Relaxed structures from a DFT study of the aqueous cleavage of the Si-F bond of Si(OSiH3)3-F (a cluster model of fluorinated SiO2) by acid hydrolysis with H3O⁺; 3 further explicit waters

They can include metastable forms and fragments. Learned potentials proposed many of the starting structures.

The reactants' complex (1 F, 18 H, 7 O and 4 Si atoms, charge +1, singlet), relaxed in B3LYP-D4 in a continuum of water:
30
pbc="F F F"
Si -1.388 0.079 -2.983
O -0.224 0.138 -1.784
Si 0.84 -0.732 -0.942
O 1.795 0.227 -0.066
Si 2.996 1.387 -0.144
O 0.083 -1.795 0.006
Si 0.317 -3.077 1.054
F 1.757 -1.546 -1.978
O -2.654 -0.653 0.321
O -0.417 2.687 -0.237
O -1.486 1.246 1.605
O 0.556 0.089 2.656
H -2.073 -1.23 -2.928
H -2.328 1.187 -2.718
H -0.719 0.26 -4.29
H 2.911 2.17 1.106
H 4.303 0.702 -0.247
H 2.764 2.243 -1.328
H -0.81 -3.059 2.008
H 1.612 -2.905 1.747
H 0.314 -4.327 0.264
H -0.687 0.808 2.074
H -1.928 -1.285 0.172
H -3.322 -1.142 0.827
H -0.964 3.416 -0.571
H -0.334 2.063 -0.98
H -1.994 0.499 1.123
H -1.099 1.862 0.883
H 0.958 0.555 3.407
H 1.217 0.13 1.942

The products' complex (1 F, 18 H, 7 O and 4 Si atoms, charge +1, singlet), relaxed in B3LYP-D4 in a continuum of water:
30
pbc="F F F"
Si -1.861 0.961 -3.616
O -1.506 0.656 -2.03
Si -0.585 -0.039 -0.907
O 0.221 -1.284 -1.545
Si 1.598 -2.192 -1.627
O 0.443 0.993 -0.222
Si 1.026 2.518 0.024
F 0.674 1.23 3.2
O -0.093 -2.33 1.969
O -1.605 0.95 2.614
O 1.849 -0.835 2.31
O -1.547 -0.57 0.332
H -1.161 -0.02 -4.477
H -1.417 2.334 -3.947
H -3.326 0.843 -3.788
H 2.62 -1.616 -0.719
H 2.089 -2.178 -3.023
H 1.276 -3.576 -1.212
H 0.072 3.289 0.853
H 1.2 3.186 -1.287
H 2.33 2.4 0.71
H -0.716 -1.833 1.393
H 1.036 -1.515 2.13
H 0.112 -3.154 1.499
H -0.36 1.128 2.932
H -2.023 1.803 2.411
H 1.442 0.023 2.662
H 2.273 -0.629 1.456
H -2.411 -0.961 0.123
H -1.653 0.416 1.781

An intermediate (1 F, 18 H, 7 O and 4 Si atoms, charge +1, singlet), relaxed in B3LYP-D4 in a continuum of water:
30
pbc="F F F"
Si 2.291 1.34 1.191
O 0.986 0.341 1.019
Si 0.567 -0.906 0.044
O -0.452 -0.576 -1.215
Si -1.894 -1.178 -1.783
O 0.779 -2.453 0.53
Si 1.879 -3.661 0.281
F 1.957 -0.834 -0.901
O 0.083 2.009 -2.062
O -2.241 1.425 1.307
O -1.123 -1.024 1.148
O -0.658 3.061 0.056
H 2.539 2.106 -0.052
H 3.499 0.551 1.535
H 1.977 2.273 2.296
H -1.994 -2.622 -1.471
H -3.027 -0.443 -1.177
H -1.892 -0.969 -3.248
H 3.22 -3.247 0.758
H 1.414 -4.833 1.057
H 1.948 -4.011 -1.157
H -3.115 1.378 0.881
H 1.034 2.151 -2.197
H -0.338 2.623 -0.873
H -2.412 1.738 2.212
H -0.023 1.042 -1.906
H -1.556 -0.144 1.313
H -1.017 -1.459 2.009
H -1.134 3.889 -0.132
H -1.299 2.43 0.536

An intermediate (1 F, 18 H, 7 O and 4 Si atoms, charge +1, singlet), relaxed in B3LYP-D4 in a continuum of water:
30
pbc="F F F"
Si -0.591 -1.13 -2.252
O -0.116 -0.61 -0.783
Si -0.859 0.153 0.543
O 0.238 1.453 0.47
Si 0.25 2.859 1.383
O -2.336 0.279 -0.211
Si -3.814 0.889 0.185
F -1.536 0.888 1.979
O 1.41 -2.701 1.003
O -0.444 -1.18 1.525
O 2.96 -1.47 -0.744
O 2.244 1.007 -1.023
H 0.583 -1.764 -2.906
H -1.058 -0.015 -3.117
H -1.678 -2.141 -2.166
H 1.345 3.669 0.798
H 0.557 2.584 2.803
H -1.029 3.588 1.247
H -3.739 2.339 0.484
H -4.401 0.176 1.346
H -4.69 0.686 -0.994
H 0.572 -2.044 1.224
H 1.07 -3.517 0.593
H 2.008 -2.249 0.324
H 1.413 1.186 -0.421
H -0.65 -1.101 2.469
H 2.545 0.037 -0.901
H 2.873 -1.903 -1.613
H 2.973 1.589 -0.74
H 3.899 -1.558 -0.506
